Relaxed structures from a DFT study of the etch step CCl4(g) → CCl3 (on 2 Zr) + Cl (on 1 Zr), where the CCl3 is held only through its Cl, with no bond from its C to the surface (CCl4 breaking its C-Cl bond) on bare ZrN(100)

They can include metastable forms and reference structures, such as a clean host or a free molecule. Learned potentials proposed many of the starting structures, and made any amorphous part.

A slab (52 N and 52 Zr atoms), relaxed in r2SCAN+rVV10 with the first 52 atoms held:
104
Lattice="11.6696 0 0 0 11.6696 0 0 0 25" pbc="T T F"
N 0 0 6
Zr 2.244 0.449 6
N 4.488 0.898 6
Zr 6.732 1.347 6
N 8.977 1.795 6
Zr 11.221 2.244 6
N 1.795 2.693 6
Zr 4.04 3.142 6
N 6.284 3.591 6
Zr 8.528 4.04 6
N 10.772 4.488 6
Zr 1.347 4.937 6
N 3.591 5.386 6
Zr 5.835 5.835 6
N 8.079 6.284 6
Zr 10.323 6.732 6
N 0.898 7.181 6
Zr 3.142 7.63 6
N 5.386 8.079 6
Zr 7.63 8.528 6
N 9.874 8.977 6
Zr 0.449 9.425 6
N 2.693 9.874 6
Zr 4.937 10.323 6
N 7.181 10.772 6
Zr 9.425 11.221 6
Zr 0 0 8.289
N 2.244 0.449 8.289
Zr 4.488 0.898 8.289
N 6.732 1.347 8.289
Zr 8.977 1.795 8.289
N 11.221 2.244 8.289
Zr 1.795 2.693 8.289
N 4.04 3.142 8.289
Zr 6.284 3.591 8.289
N 8.528 4.04 8.289
Zr 10.772 4.488 8.289
N 1.347 4.937 8.289
Zr 3.591 5.386 8.289
N 5.835 5.835 8.289
Zr 8.079 6.284 8.289
N 10.323 6.732 8.289
Zr 0.898 7.181 8.289
N 3.142 7.63 8.289
Zr 5.386 8.079 8.289
N 7.63 8.528 8.289
Zr 9.874 8.977 8.289
N 0.449 9.425 8.289
Zr 2.693 9.874 8.289
N 4.937 10.323 8.289
Zr 7.181 10.772 8.289
N 9.425 11.221 8.289
N 0 0 10.606
Zr 2.244 0.448 10.58
N 4.488 0.897 10.606
Zr 6.733 1.346 10.581
N 8.977 1.796 10.606
Zr 11.22 2.244 10.58
N 1.795 2.693 10.608
Zr 4.039 3.141 10.58
N 6.283 3.591 10.607
Zr 8.528 4.04 10.579
N 10.772 4.488 10.607
Zr 1.347 4.938 10.579
N 3.591 5.385 10.607
Zr 5.835 5.835 10.58
N 8.078 6.283 10.606
Zr 10.323 6.733 10.581
N 0.897 7.181 10.604
Zr 3.142 7.63 10.581
N 5.387 8.079 10.606
Zr 7.631 8.528 10.58
N 9.874 8.977 10.604
Zr 0.449 9.425 10.581
N 2.693 9.874 10.605
Zr 4.937 10.323 10.58
N 7.181 10.771 10.606
Zr 9.425 11.22 10.58
Zr 4.489 0.897 12.777
Zr 8.976 1.795 12.777
Zr 1.795 2.692 12.778
Zr 6.284 3.59 12.777
Zr 10.771 4.489 12.778
Zr 3.591 5.387 12.778
Zr 8.079 6.285 12.777
Zr 0.898 7.183 12.777
Zr 5.385 8.079 12.777
Zr 9.875 8.976 12.777
Zr 2.692 9.873 12.777
Zr 7.182 10.772 12.777
Zr 0 11.668 12.777
N 2.244 0.45 12.92
N 6.732 1.346 12.922
N 11.221 2.245 12.92
N 4.039 3.142 12.92
N 8.528 4.04 12.92
N 1.347 4.936 12.919
N 5.835 5.835 12.92
N 10.323 6.732 12.922
N 3.142 7.629 12.923
N 7.63 8.528 12.921
N 0.449 9.426 12.923
N 4.938 10.323 12.921
N 9.425 11.221 12.921

A slab (1 C, 4 Cl, 52 N and 52 Zr atoms), relaxed in r2SCAN+rVV10 with the first 52 atoms held:
109
Lattice="11.6696 0 0 0 11.6696 0 0 0 25" pbc="T T F"
N 0 0 6
Zr 2.244 0.449 6
N 4.488 0.898 6
Zr 6.732 1.347 6
N 8.977 1.795 6
Zr 11.221 2.244 6
N 1.795 2.693 6
Zr 4.04 3.142 6
N 6.284 3.591 6
Zr 8.528 4.04 6
N 10.772 4.488 6
Zr 1.347 4.937 6
N 3.591 5.386 6
Zr 5.835 5.835 6
N 8.079 6.284 6
Zr 10.323 6.732 6
N 0.898 7.181 6
Zr 3.142 7.63 6
N 5.386 8.079 6
Zr 7.63 8.528 6
N 9.874 8.977 6
Zr 0.449 9.425 6
N 2.693 9.874 6
Zr 4.937 10.323 6
N 7.181 10.772 6
Zr 9.425 11.221 6
Zr 0 0 8.289
N 2.244 0.449 8.289
Zr 4.488 0.898 8.289
N 6.732 1.347 8.289
Zr 8.977 1.795 8.289
N 11.221 2.244 8.289
Zr 1.795 2.693 8.289
N 4.04 3.142 8.289
Zr 6.284 3.591 8.289
N 8.528 4.04 8.289
Zr 10.772 4.488 8.289
N 1.347 4.937 8.289
Zr 3.591 5.386 8.289
N 5.835 5.835 8.289
Zr 8.079 6.284 8.289
N 10.323 6.732 8.289
Zr 0.898 7.181 8.289
N 3.142 7.63 8.289
Zr 5.386 8.079 8.289
N 7.63 8.528 8.289
Zr 9.874 8.977 8.289
N 0.449 9.425 8.289
Zr 2.693 9.874 8.289
N 4.937 10.323 8.289
Zr 7.181 10.772 8.289
N 9.425 11.221 8.289
Zr 11.212 2.229 10.544
Zr 2.233 0.438 10.592
N 4.491 0.897 10.604
Zr 6.744 1.342 10.587
N 1.79 2.7 10.62
Zr 4.053 3.136 10.581
N 6.293 3.582 10.606
Zr 8.529 4.032 10.58
N 10.776 4.492 10.637
Zr 1.347 4.959 10.561
N 3.589 5.39 10.613
Zr 5.838 5.827 10.59
N 8.094 6.292 10.641
Zr 10.342 6.764 10.568
Zr 3.115 7.633 10.56
N 5.384 8.082 10.628
Zr 7.656 8.54 10.556
N 9.87 8.977 10.63
Zr 0.421 9.415 10.585
N 2.677 9.867 10.634
Zr 4.934 10.333 10.576
N 7.182 10.768 10.635
Zr 9.427 11.199 10.565
N 8.981 1.787 10.68
N 0.897 7.188 10.667
N 11.66 11.663 10.706
N 11.265 2.301 12.731
N 9.378 11.206 12.727
Zr 4.486 0.901 12.778
Zr 1.813 2.686 12.77
Zr 6.293 3.594 12.785
Zr 10.781 4.49 12.782
N 1.351 4.922 12.829
Zr 3.605 5.382 12.783
Zr 8.07 6.279 12.796
N 10.343 6.71 12.849
N 3.154 7.641 12.824
Zr 5.381 8.075 12.778
N 7.588 8.514 12.774
Zr 2.686 9.89 12.794
Zr 11.623 0.023 12.942
N 2.219 0.452 12.942
N 6.751 1.347 12.914
Zr 9 1.774 12.926
N 4.044 3.142 12.924
N 8.553 4.034 12.918
N 5.839 5.845 12.94
N 0.447 9.43 12.871
N 4.927 10.313 12.907
Zr 7.174 10.76 12.865
Zr 0.915 7.173 13.004
Zr 9.857 8.97 13.033
C 9.347 9.264 15.147
Cl 10.307 1.048 15.173
Cl 1.196 6.986 15.438
Cl 7.778 10.226 15.426
Cl 10.063 8.955 16.672
